Relaxed structures: P2/c MgWO4(110) on Cmc21 BaZnF4(010)

2 cells of MgWO4(110) on 3 of BaZnF4(010), with [1-10] along [10-1]; the film is strained by +4.2% and −2.8% in the plane and +0.5% along its normal. The learned potential PET-MAD placed the film on the substrate, for up to three pairs of terminations. DFT then relaxed up to 6 Å on each side of the interface, with the rest of the substrate held and the rest of the film rigid, and the same atoms of each slab alone.

The interface (18 Ba, 72 F, 24 Mg, 96 O, 24 W and 18 Zn atoms), relaxed in r2SCAN+rVV10:
252
Lattice="4.2128 5.7647 0 -8.4256 5.7647 0 0 0 57.6" pbc="T T F"
F -6.321 4.337 7.156
F -2.108 4.337 7.156
F 2.104 4.337 7.156
F -2.107 1.526 7.584
F -6.319 7.291 7.584
F -2.107 7.291 7.584
Ba -4.216 2.943 8.096
Ba -0.003 2.943 8.096
Ba -4.216 8.707 8.096
Zn -6.32 5.641 8.595
Zn -2.107 5.641 8.595
Zn 2.106 5.641 8.595
F -4.212 5.594 8.85
F 0.001 5.594 8.85
F -4.212 11.359 8.85
F -2.105 3.821 9.68
F 2.108 3.821 9.68
F -2.105 9.586 9.68
F -6.318 6.627 10.343
F -2.105 6.627 10.343
F 2.107 6.627 10.343
F 0.001 2.649 11.083
F -4.212 8.413 11.083
F 0.001 8.413 11.083
Zn -2.106 2.677 11.279
Zn -6.319 8.441 11.279
Zn -2.106 8.441 11.279
Ba -4.213 5.754 12.059
Ba 0 5.754 12.059
Ba -4.213 11.519 12.059
F -2.106 4.236 12.449
F 2.106 4.236 12.449
F -2.106 10.001 12.449
F -2.106 1.475 12.853
F -6.319 7.24 12.853
F -2.106 7.24 12.853
F -4.213 4.358 14.28
F 0 4.358 14.28
F -4.213 10.122 14.28
F 0 1.354 14.684
F -4.213 7.119 14.684
F 0 7.119 14.684
Ba -2.106 2.872 15.074
Ba -6.319 8.636 15.074
Ba -2.106 8.636 15.074
Zn -4.213 5.557 15.867
Zn 0 5.557 15.867
Zn -4.213 11.321 15.867
F -6.319 5.519 16.039
F -2.106 5.519 16.039
F 2.106 5.519 16.039
F -4.213 3.696 16.748
F 0 3.696 16.748
F -4.213 9.46 16.748
F 0 0.813 17.548
F -4.213 6.578 17.548
F 0 6.578 17.548
F -2.106 2.636 18.257
F -6.319 8.401 18.257
F -2.106 8.401 18.257
Zn 0 2.674 18.43
Zn -4.213 8.439 18.43
Zn 0 8.439 18.43
Ba -6.319 5.754 19.222
Ba -2.106 5.754 19.222
Ba 2.106 5.754 19.222
F -4.213 4.236 19.612
F 0 4.236 19.612
F -4.213 10.001 19.612
F 0 1.475 20.016
F -4.213 7.24 20.016
F 0 7.24 20.016
F -6.319 4.358 21.443
F -2.106 4.358 21.443
F 2.106 4.358 21.443
F -6.319 7.119 21.848
F -2.106 7.119 21.848
F 2.106 7.119 21.848
Ba 0 2.857 22.257
Ba -4.211 8.624 22.279
Ba -0.01 8.599 22.295
Zn -6.331 5.555 23.017
Zn -2.106 5.558 22.99
Zn 2.112 5.552 23.005
F 0.005 5.542 23.129
F -4.217 5.505 23.231
F -4.217 11.285 23.194
F 2.041 3.741 23.95
F -2.102 9.52 23.965
F -2.042 3.899 24.177
F -2.084 6.744 24.537
F 2.098 6.758 24.559
F -6.34 6.665 24.66
F -4.246 8.398 25.329
F 0.036 8.527 25.448
F -0.012 2.636 25.569
Zn -6.291 8.436 25.682
Zn -2.142 8.473 25.699
Zn -2.123 2.684 25.793
Ba -4.162 5.649 26.139
Ba -0.025 5.697 26.07
Ba 4.158 5.718 26.218
F -6.323 4.349 26.686
F 2.059 4.305 26.651
F -2.201 7.096 27.02
F -2.009 4.231 27.083
F 2.012 7.059 27.12
F -6.186 7.119 27.207
O -0.378 5.789 28.677
O -4.64 8.692 28.693
O -3.583 3.007 28.832
O -7.835 5.793 28.786
Mg -1.964 4.347 29.157
Mg -6.215 7.299 29.174
W 0.416 7.16 29.563
W -3.82 9.974 29.614
O 1.146 3.009 29.917
O -3.054 5.851 29.888
O 2.032 6.655 30.002
O -2.176 9.479 29.97
O -5.514 6.405 30.948
O -1.302 3.53 30.981
O -0.564 7.359 31.044
O -4.801 10.234 31.085
W 0.473 3.286 31.518
W -3.74 6.152 31.482
Mg 2.641 6.131 31.794
O -3.357 7.886 31.84
Mg -1.565 9.002 31.777
O 0.223 1.311 31.921
O -3.996 4.196 31.921
O 0.861 5.012 31.876
O -2.159 5.578 32.604
O -6.369 8.455 32.618
O 1.463 7.636 32.714
O -2.739 10.509 32.705
Mg -0.301 6.415 32.881
Mg -4.511 9.286 32.893
W -2.437 3.625 33.006
W -6.651 6.5 33.008
O -4.854 6.314 33.439
O -0.643 3.429 33.455
O 2.964 5.283 33.63
O -1.258 8.165 33.624
O -3.153 3.877 34.616
O -7.366 6.759 34.616
O 0.414 5.782 34.719
O -3.799 8.664 34.719
W 2.216 5.609 35.206
W -1.997 8.492 35.206
Mg 0.091 2.753 35.306
Mg -4.122 5.635 35.306
O -1.644 1.591 35.492
O 1.95 3.605 35.53
O -5.857 4.473 35.492
O -2.263 6.487 35.53
O -1.087 4.152 36.329
O -5.3 7.035 36.329
O -0.467 7.901 36.29
O -4.679 10.783 36.29
Mg -2.821 2.992 36.514
Mg -7.034 5.874 36.514
W -0.734 5.898 36.616
W -4.947 8.78 36.616
O 1.068 5.726 37.101
O -3.145 8.609 37.101
O 0.421 1.867 37.204
O -3.792 4.75 37.204
O -1.43 6.196 38.228
O -5.643 9.079 38.228
O -2.077 2.337 38.331
O -6.29 5.219 38.331
W -0.274 2.164 38.817
W -4.487 5.047 38.817
Mg 1.813 5.072 38.918
Mg -2.399 7.955 38.918
O 0.078 3.91 39.104
O 3.672 5.925 39.141
O -4.134 6.792 39.104
O -0.541 8.807 39.141
O -2.957 4.456 39.902
O 0.635 6.472 39.94
O -7.17 7.338 39.902
O -3.578 9.354 39.94
Mg -1.099 5.311 40.126
Mg -5.312 8.194 40.126
W -3.225 2.453 40.228
W -7.438 5.335 40.228
O -1.423 2.281 40.713
O -5.636 5.164 40.713
O 2.143 4.187 40.816
O -2.069 7.069 40.816
O -3.921 2.751 41.84
O -8.134 5.634 41.84
O -0.354 4.656 41.942
O -4.567 7.539 41.942
W 1.448 4.484 42.429
W -2.765 7.366 42.429
Mg -0.677 1.627 42.529
Mg -4.89 4.51 42.529
O 1.801 6.23 42.716
O -2.412 9.112 42.716
O 1.182 2.479 42.753
O -3.031 5.362 42.753
O -1.235 6.775 43.514
O -5.447 9.658 43.514
O -1.855 3.027 43.552
O -6.068 5.909 43.552
Mg 0.624 7.631 43.738
Mg -3.589 10.513 43.738
W -1.502 4.772 43.84
W -5.715 7.655 43.84
O 0.3 4.601 44.325
O -3.913 7.483 44.325
O -0.347 0.742 44.428
O -4.56 3.624 44.428
O -2.244 5.091 45.425
O -6.456 7.973 45.425
O 1.355 6.969 45.57
O -2.858 9.852 45.57
W -1.065 1.008 46.033
W -5.278 3.89 46.033
Mg 1.006 3.942 46.165
Mg -3.207 6.824 46.165
O -0.761 2.758 46.342
O -4.974 5.64 46.342
O 2.857 4.807 46.425
O -1.356 7.689 46.425
O -3.722 3.302 47.109
O -0.141 5.366 47.136
O -7.934 6.185 47.109
O -4.354 8.249 47.136
Mg -1.923 4.252 47.296
Mg -6.136 7.135 47.296
W 0.232 7.093 47.491
W -3.981 9.975 47.491
O 1.246 2.989 48.024
O -2.966 5.872 48.024
O 2.021 6.858 48.025
O -2.192 9.74 48.025
O -1.234 3.925 49.134
O -5.447 6.808 49.134
O -0.416 7.363 49.099
O -4.629 10.246 49.099
W 0.336 3.265 49.545
W -3.877 6.147 49.545
Mg 2.706 5.988 49.725
Mg -1.507 8.871 49.725
O -0.122 1.687 50.29
O -4.335 4.57 50.29
O 1.279 4.555 50.373
O -2.933 7.438 50.373

The strained slab of P2/c MgWO4(110) alone (24 Mg, 96 O and 24 W atoms), relaxed in r2SCAN+rVV10:
144
Lattice="4.2128 5.7647 0 -8.4256 5.7647 0 0 0 35.84" pbc="T T F"
O -3.41 2.9 7.139
O -7.622 5.782 7.139
O -0.593 5.805 7.05
O -4.807 8.688 7.05
Mg -2.017 4.359 7.709
Mg -6.229 7.242 7.709
W 0.349 7.089 7.893
W -3.864 9.971 7.893
O 1.919 6.43 8.312
O -2.293 9.313 8.312
O 1.103 2.98 8.36
O -3.11 5.862 8.36
O -1.341 3.488 9.432
O -5.554 6.371 9.432
O -0.558 7.361 9.414
O -4.771 10.244 9.414
W 0.458 3.262 9.97
W -3.755 6.144 9.97
Mg 2.613 6.097 10.146
Mg -1.6 8.98 10.146
O 0.198 1.272 10.336
O -4.014 4.154 10.336
O 0.829 4.99 10.304
O -3.384 7.872 10.304
O -2.174 5.553 11.031
O -6.387 8.436 11.031
O 1.451 7.587 11.107
O -2.762 10.469 11.108
Mg -0.318 6.409 11.282
Mg -4.531 9.291 11.282
W -2.465 3.574 11.404
W -6.678 6.456 11.404
O -0.664 3.385 11.869
O -4.876 6.268 11.869
O 2.934 5.259 12.019
O -1.279 8.141 12.019
O -3.175 3.846 13.014
O -7.388 6.728 13.014
O 0.391 5.751 13.117
O -3.821 8.633 13.117
W 2.194 5.578 13.604
W -2.019 8.461 13.604
Mg 0.069 2.721 13.704
Mg -4.144 5.604 13.704
O -1.666 1.559 13.89
O 1.927 3.574 13.928
O -5.879 4.442 13.89
O -2.285 6.456 13.928
O -1.109 4.121 14.727
O -5.322 7.003 14.727
O -0.489 7.869 14.688
O -4.702 10.752 14.688
Mg -2.844 2.961 14.913
Mg -7.056 5.843 14.913
W -0.757 5.867 15.014
W -4.97 8.749 15.014
O 1.045 5.695 15.499
O -3.167 8.578 15.499
O 0.399 1.836 15.603
O -3.814 4.719 15.603
O -1.453 6.165 16.626
O -5.665 9.048 16.626
O -2.099 2.306 16.729
O -6.312 5.188 16.729
W -0.297 2.133 17.215
W -4.509 5.016 17.215
Mg 1.791 5.041 17.316
Mg -2.422 7.923 17.316
O 0.056 3.879 17.502
O 3.65 5.893 17.539
O -4.157 6.761 17.502
O -0.563 8.776 17.539
O -2.979 4.424 18.3
O 0.613 6.441 18.338
O -7.192 7.307 18.3
O -3.6 9.323 18.338
Mg -1.121 5.28 18.524
Mg -5.334 8.162 18.524
W -3.247 2.421 18.626
W -7.46 5.304 18.626
O -1.445 2.25 19.111
O -5.658 5.132 19.111
O 2.121 4.156 19.214
O -2.092 7.038 19.214
O -3.943 2.72 20.238
O -8.156 5.603 20.238
O -0.377 4.625 20.34
O -4.589 7.508 20.34
W 1.426 4.453 20.827
W -2.787 7.335 20.827
Mg -0.699 1.596 20.927
Mg -4.912 4.478 20.927
O 1.779 6.198 21.114
O -2.434 9.081 21.114
O 1.159 2.448 21.151
O -3.054 5.331 21.151
O -1.257 6.744 21.912
O -5.47 9.626 21.912
O -1.877 2.995 21.95
O -6.09 5.878 21.95
Mg 0.601 7.6 22.136
Mg -3.612 10.482 22.136
W -1.525 4.741 22.238
W -5.737 7.623 22.238
O 0.277 4.57 22.723
O -3.935 7.452 22.723
O -0.369 0.711 22.826
O -4.582 3.593 22.826
O -2.266 5.06 23.823
O -6.479 7.942 23.823
O 1.333 6.938 23.968
O -2.88 9.82 23.968
W -1.088 0.977 24.431
W -5.3 3.859 24.431
Mg 0.984 3.911 24.563
Mg -3.229 6.793 24.563
O -0.784 2.727 24.74
O -4.996 5.609 24.74
O 2.835 4.776 24.823
O -1.378 7.658 24.823
O -3.744 3.271 25.507
O -0.163 5.335 25.534
O -7.957 6.154 25.507
O -4.376 8.217 25.534
Mg -1.945 4.221 25.694
Mg -6.158 7.103 25.694
W 0.209 7.062 25.89
W -4.004 9.944 25.89
O 1.224 2.958 26.423
O -2.989 5.841 26.423
O 1.999 6.827 26.423
O -2.214 9.709 26.423
O -1.257 3.894 27.533
O -5.469 6.776 27.533
O -0.438 7.332 27.497
O -4.651 10.215 27.497
W 0.314 3.234 27.943
W -3.899 6.116 27.943
Mg 2.684 5.957 28.123
Mg -1.529 8.839 28.123
O -0.144 1.656 28.688
O -4.357 4.538 28.688
O 1.257 4.524 28.771
O -2.956 7.406 28.771

The interface (18 Ba, 72 F, 24 Mg, 96 O, 24 W and 18 Zn atoms), relaxed in r2SCAN+rVV10:
252
Lattice="4.2128 5.7647 0 -8.4256 5.7647 0 0 0 57.6" pbc="T T F"
F -6.321 4.337 6.757
F -2.108 4.337 6.757
F 2.104 4.337 6.757
F -2.107 1.526 7.185
F -6.319 7.291 7.185
F -2.107 7.291 7.185
Ba -4.216 2.943 7.697
Ba -0.003 2.943 7.697
Ba -4.216 8.707 7.697
Zn -6.32 5.641 8.195
Zn -2.107 5.641 8.195
Zn 2.106 5.641 8.195
F -4.212 5.594 8.45
F 0.001 5.594 8.45
F -4.212 11.359 8.45
F -2.105 3.821 9.281
F 2.108 3.821 9.281
F -2.105 9.586 9.281
F -6.318 6.627 9.944
F -2.105 6.627 9.944
F 2.107 6.627 9.944
F 0.001 2.649 10.684
F -4.212 8.413 10.684
F 0.001 8.413 10.684
Zn -2.106 2.677 10.879
Zn -6.319 8.441 10.879
Zn -2.106 8.441 10.879
Ba -4.213 5.754 11.66
Ba 0 5.754 11.66
Ba -4.213 11.519 11.66
F -2.106 4.236 12.049
F 2.106 4.236 12.049
F -2.106 10.001 12.049
F -2.106 1.475 12.453
F -6.319 7.24 12.453
F -2.106 7.24 12.453
F -4.213 4.358 13.881
F 0 4.358 13.881
F -4.213 10.122 13.881
F 0 1.354 14.285
F -4.213 7.119 14.285
F 0 7.119 14.285
Ba -2.106 2.872 14.674
Ba -6.319 8.636 14.674
Ba -2.106 8.636 14.674
Zn -4.213 5.557 15.467
Zn 0 5.557 15.467
Zn -4.213 11.321 15.467
F -6.319 5.519 15.64
F -2.106 5.519 15.64
F 2.106 5.519 15.64
F -4.213 3.696 16.349
F 0 3.696 16.349
F -4.213 9.46 16.349
F 0 0.813 17.148
F -4.213 6.578 17.148
F 0 6.578 17.148
F -2.106 2.636 17.857
F -6.319 8.401 17.857
F -2.106 8.401 17.857
Zn 0 2.674 18.03
Zn -4.213 8.439 18.03
Zn 0 8.439 18.03
Ba -6.319 5.754 18.823
Ba -2.106 5.754 18.823
Ba 2.106 5.754 18.823
F -4.213 4.236 19.212
F 0 4.236 19.212
F -4.213 10.001 19.212
F 0 1.475 19.617
F -4.213 7.24 19.617
F 0 7.24 19.617
F -6.319 4.358 21.044
F -2.106 4.358 21.044
F 2.106 4.358 21.044
F -6.319 7.119 21.448
F -2.106 7.119 21.448
F 2.106 7.119 21.448
Ba -0.015 2.896 21.795
Ba -4.186 8.623 21.842
Ba -0.007 8.622 21.855
Zn -2.183 5.557 22.626
Zn 2.147 5.569 22.583
F -4.253 5.515 22.656
Zn -6.288 5.57 22.665
F -0.008 5.584 22.718
F -4.15 11.283 22.828
F 2.034 3.733 23.48
F -2.146 9.475 23.519
F -1.937 3.764 23.62
F 2.205 6.544 24.257
F -2.291 6.645 24.252
F -6.252 6.579 24.504
F 0.096 8.18 24.683
F 0.043 2.522 25.091
Zn -6.354 8.422 25.111
F -4.304 8.465 25.06
Zn -1.873 8.481 25.195
Zn -2.139 2.616 25.3
Ba -0.06 5.54 25.481
Ba -4.247 11.248 25.881
F -5.996 4.355 26.188
F 2.011 4.133 26.288
F -2.313 4.275 26.334
Ba -4.106 6.123 26.554
F -1.78 7.267 26.675
F 2.142 7.125 26.764
F -6.996 6.241 27.839
O -4.354 8.602 27.877
O 0.009 5.617 28.041
O -2.583 5.976 29.101
O 1.62 3.136 29.165
W -0.791 5.904 29.514
W -5.021 8.807 29.454
Mg -7.179 6.127 29.697
O -0.378 7.693 29.817
O -4.63 10.574 29.802
Mg -2.93 3.146 29.931
O -1.092 3.917 29.94
O -5.252 6.821 29.885
O -4.195 4.498 30.629
O -3.386 8.185 30.562
O 0.002 1.603 30.656
O 0.791 5.29 30.652
W 0.52 3.338 30.986
Mg 2.657 6.021 31.007
W -3.699 6.253 30.962
Mg -1.563 8.945 30.993
O -1.941 6.038 31.527
O -2.546 2.078 31.613
O 2.273 3.124 31.554
O -6.767 5.002 31.573
O -0.209 3.589 32.608
O -4.42 6.491 32.581
O 3.393 5.459 32.76
O -0.819 8.349 32.754
W -3.223 2.403 33.24
W -7.426 5.29 33.207
Mg -1.146 5.32 33.291
Mg -5.362 8.209 33.304
O -2.894 4.152 33.49
O -7.104 7.031 33.496
O -3.491 9.055 33.547
O 0.708 6.175 33.565
O -1.687 1.823 34.301
O 1.905 3.839 34.34
O -5.9 4.705 34.301
O -2.307 6.721 34.34
Mg 0.171 2.678 34.526
Mg -4.042 5.561 34.526
W 2.258 5.585 34.628
W -1.955 8.467 34.628
O -0.153 8.295 35.113
O -4.366 11.178 35.113
O -0.799 4.437 35.216
O -5.012 7.319 35.216
O 1.562 5.883 36.239
O -2.651 8.766 36.239
O 0.916 2.024 36.342
O -3.297 4.906 36.342
W -1.495 4.734 36.829
W -5.707 7.616 36.829
Mg 0.593 7.641 36.929
Mg -3.62 10.524 36.929
O -1.142 6.479 37.115
O -5.355 9.361 37.115
O -1.761 2.729 37.153
O -5.974 5.611 37.153
O 0.036 4.142 37.913
O -4.177 7.025 37.913
O 3.628 6.159 37.952
O -0.585 9.041 37.952
Mg 1.894 4.998 38.138
Mg -2.319 7.88 38.138
W -0.232 2.139 38.24
W -4.445 5.022 38.24
O -2.643 4.85 38.725
O -6.856 7.733 38.725
O 0.923 6.756 38.828
O -3.29 9.639 38.828
O -0.928 2.438 39.851
O -5.141 5.321 39.851
O 2.638 4.343 39.954
O -1.575 7.226 39.954
W 0.228 7.053 40.441
W -3.985 9.935 40.441
Mg -1.897 4.196 40.541
Mg -6.11 7.079 40.541
O -3.632 3.034 40.727
O -7.845 5.916 40.727
O -0.039 5.049 40.765
O -4.252 7.931 40.765
O 1.758 6.462 41.525
O -2.455 9.344 41.525
O 1.138 2.713 41.564
O -3.075 5.596 41.564
Mg -0.597 1.553 41.75
Mg -4.81 4.435 41.75
W 1.49 4.459 41.851
W -2.723 7.341 41.851
O -0.921 7.17 42.336
O -5.134 10.052 42.336
O -1.567 3.311 42.44
O -5.78 6.193 42.44
O 0.794 4.758 43.463
O -3.418 7.64 43.463
O 0.148 0.898 43.566
O -4.065 3.78 43.566
W -2.263 3.608 44.053
W -6.475 6.49 44.053
Mg -0.175 6.516 44.153
Mg -4.388 9.398 44.153
O -1.91 5.354 44.339
O -6.123 8.236 44.339
O 1.684 7.368 44.376
O -2.529 10.251 44.376
O -0.717 3.012 45.11
O -4.929 5.894 45.11
O 2.893 5.04 45.18
O -1.32 7.922 45.18
W -0.997 1.022 45.436
W -5.21 3.904 45.436
Mg 1.148 3.869 45.388
Mg -3.065 6.751 45.388
O -3.401 3.72 45.92
O -7.614 6.602 45.92
O 0.204 5.559 46.116
O -4.008 8.441 46.116
O -1.687 1.34 47.058
O 1.949 3.148 47.12
O -5.9 4.222 47.058
O -2.264 6.03 47.12
Mg -2.685 3.174 47.703
W -0.545 5.806 47.733
Mg -6.898 6.057 47.703
W -4.757 8.689 47.733
O -0.014 7.555 48.048
O -4.227 10.437 48.048
O -0.84 3.883 48.141
O -5.053 6.765 48.141
Mg 2.904 5.99 48.687
Mg -1.309 8.873 48.687
O 1.06 5.241 48.828
O -3.153 8.124 48.828
O 0.32 1.471 48.891
O -3.893 4.353 48.891
W 0.747 3.259 49.292
W -3.466 6.141 49.292
O -1.672 6.039 49.556
O -5.884 8.922 49.556
O 0.085 3.413 50.842
O -4.128 6.296 50.842

The strained slab of P2/c MgWO4(110) alone (24 Mg, 96 O and 24 W atoms), relaxed in r2SCAN+rVV10:
144
Lattice="4.2128 5.7647 0 -8.4256 5.7647 0 0 0 38.4" pbc="T T F"
O -0.097 5.748 7.703
O -4.31 8.63 7.703
O 1.655 3.137 8.979
O -2.559 6.02 8.978
W -0.762 5.914 9.251
W -4.975 8.797 9.251
O -0.332 7.699 9.649
O -4.544 10.581 9.649
O -1.068 3.934 9.714
O -5.281 6.816 9.714
Mg -2.916 3.185 9.834
Mg -7.129 6.068 9.834
O 0.837 5.294 10.401
O -3.376 8.177 10.401
O 0.007 1.622 10.492
O -4.206 4.505 10.492
W 0.543 3.373 10.799
Mg 2.68 6.01 10.841
W -3.67 6.255 10.799
Mg -1.533 8.893 10.841
O 2.262 3.144 11.413
O -1.95 6.026 11.412
O -2.531 2.076 11.481
O -6.744 4.958 11.481
O -0.206 3.617 12.418
O -4.419 6.5 12.418
O 3.397 5.451 12.618
O -0.816 8.334 12.618
W -3.219 2.392 13.104
W -7.431 5.275 13.104
Mg -1.146 5.311 13.146
Mg -5.359 8.193 13.146
O -2.894 4.138 13.361
O 0.715 6.161 13.426
O -7.107 7.021 13.361
O -3.498 9.043 13.425
O -1.685 1.809 14.164
O 1.907 3.825 14.202
O -5.898 4.691 14.164
O -2.306 6.708 14.202
Mg 0.173 2.665 14.388
Mg -4.04 5.547 14.388
W 2.26 5.571 14.49
W -1.953 8.453 14.49
O -0.151 8.282 14.975
O -4.364 11.164 14.975
O -0.797 4.423 15.078
O -5.01 7.305 15.078
O 1.564 5.869 16.102
O -2.649 8.752 16.102
O 0.918 2.01 16.204
O -3.295 4.892 16.204
W -1.493 4.72 16.691
W -5.706 7.602 16.691
Mg 0.595 7.628 16.791
Mg -3.618 10.51 16.791
O -1.759 2.715 17.015
O -5.972 5.598 17.015
O -1.14 6.465 16.978
O -5.353 9.348 16.978
O 0.037 4.129 17.776
O 3.63 6.145 17.814
O -4.176 7.011 17.776
O -0.583 9.027 17.814
Mg 1.895 4.984 18
Mg -2.318 7.867 18
W -0.231 2.126 18.102
W -4.443 5.008 18.102
O -2.641 4.837 18.587
O -6.854 7.719 18.587
O 0.925 6.742 18.69
O -3.288 9.625 18.69
O -0.926 2.424 19.714
O -5.139 5.307 19.714
O 2.64 4.329 19.816
O -1.573 7.212 19.816
W 0.23 7.039 20.303
W -3.983 9.922 20.303
Mg -1.895 4.182 20.403
Mg -6.108 7.065 20.403
O -3.63 3.02 20.59
O -0.037 5.035 20.627
O -7.843 5.903 20.59
O -4.25 7.917 20.627
O 1.139 2.7 21.426
O -3.074 5.582 21.426
O 1.76 6.448 21.387
O -2.453 9.33 21.387
Mg -0.595 1.539 21.612
Mg -4.808 4.421 21.612
W 1.492 4.445 21.714
W -2.721 7.328 21.714
O -0.919 7.156 22.199
O -5.132 10.038 22.199
O -1.565 3.297 22.302
O -5.778 6.18 22.302
O 0.796 4.744 23.325
O -3.417 7.626 23.325
O 0.15 0.884 23.428
O -4.063 3.767 23.428
W -2.261 3.594 23.915
W -6.474 6.476 23.915
Mg -0.173 6.502 24.015
Mg -4.386 9.384 24.015
O -1.908 5.34 24.201
O 1.686 7.354 24.239
O -6.121 8.222 24.201
O -2.527 10.237 24.239
O -0.715 2.998 24.972
O 2.894 5.026 25.042
O -4.928 5.88 24.972
O -1.318 7.909 25.042
W -0.995 1.008 25.299
W -5.208 3.89 25.299
Mg 1.15 3.855 25.25
Mg -3.063 6.737 25.25
O -3.399 3.706 25.783
O -7.612 6.588 25.783
O 0.206 5.545 25.978
O -4.007 8.428 25.978
O -1.686 1.326 26.921
O -5.898 4.208 26.921
O 1.951 3.134 26.983
O -2.262 6.016 26.983
Mg -2.683 3.161 27.565
W -0.543 5.793 27.595
Mg -6.896 6.043 27.565
W -4.756 8.675 27.595
O -0.012 7.541 27.91
O -4.225 10.423 27.91
O -0.839 3.869 28.004
O -5.051 6.752 28.004
Mg 2.905 5.977 28.549
Mg -1.307 8.859 28.549
O 1.062 5.227 28.691
O -3.151 8.11 28.691
O 0.322 1.457 28.753
O -3.891 4.34 28.753
W 0.749 3.245 29.154
W -3.464 6.128 29.154
O -1.67 6.025 29.418
O -5.883 8.908 29.418
O 0.087 3.4 30.704
O -4.126 6.282 30.704
